Relaxed structures: Fm-3m HoAs(100) on Pm-3m ScRh3(100)

1 cell of HoAs(100) on 1 of ScRh3(100), with [01-1] along [010]; the film is strained by −4.5% and −4.5% in the plane and +1.1% along its normal. The learned potential PET-MAD placed the film on the substrate, for up to three pairs of terminations. DFT then relaxed up to 6 Å on each side of the interface, with the rest of the substrate held and the rest of the film rigid, and the same atoms of each slab alone.

The interface (4 As, 4 Ho, 9 Rh and 3 Sc atoms), relaxed in r2SCAN+rVV10:
20
Lattice="3.8909 0 0 0 3.8909 0 0 0 33.6" pbc="T T F"
Sc 0.003 0.001 6.505
Rh 1.947 1.946 6.531
Rh 1.946 0 8.414
Rh 0 1.946 8.414
Rh 1.944 1.947 10.342
Sc 3.889 0.003 10.359
Rh 1.944 0.001 12.272
Rh 3.89 1.947 12.272
Sc 3.89 0.001 14.202
Rh 1.944 1.947 14.222
Rh 1.944 0.001 16.151
Rh 3.89 1.947 16.151
As 1.944 1.947 17.8
Ho 3.89 0.001 18.274
As 3.89 0.001 21.089
Ho 1.945 1.946 21.113
Ho 0 0 23.999
As 1.944 1.946 23.968
Ho 1.945 1.948 26.825
As 0 0.002 27.006

The strained slab of Fm-3m HoAs(100) alone (4 As and 4 Ho atoms), relaxed in r2SCAN+rVV10:
8
Lattice="3.8909 0 0 0 3.8909 0 0 0 22.4" pbc="T T F"
As 1.944 1.945 6.755
Ho 3.889 3.89 6.935
Ho 1.945 1.944 9.731
As 3.89 3.889 9.777
As 1.946 1.941 12.652
Ho 0.001 3.887 12.684
Ho 1.946 1.944 15.509
As 0.001 3.889 15.69

The interface (4 As, 4 Ho, 9 Rh and 3 Sc atoms), relaxed in r2SCAN+rVV10:
20
Lattice="3.8909 0 0 0 3.8909 0 0 0 34.56" pbc="T T F"
Rh 0.002 1.945 6.845
Rh 1.948 3.884 6.846
Sc 0.002 0.002 8.698
Rh 1.946 1.944 8.672
Rh 0.002 1.944 10.619
Rh 1.946 3.887 10.619
Rh 1.946 1.944 12.564
Sc 0 3.89 12.563
Rh 0 1.944 14.485
Rh 1.945 3.889 14.528
Sc 3.89 3.889 16.262
Rh 1.945 1.944 16.586
As 1.943 3.889 18.373
Ho 3.889 1.944 18.959
As 3.888 1.944 21.728
Ho 1.943 3.89 21.775
Ho 3.888 1.944 24.645
As 1.942 3.889 24.614
Ho 1.942 0.001 27.471
As 3.888 1.946 27.652
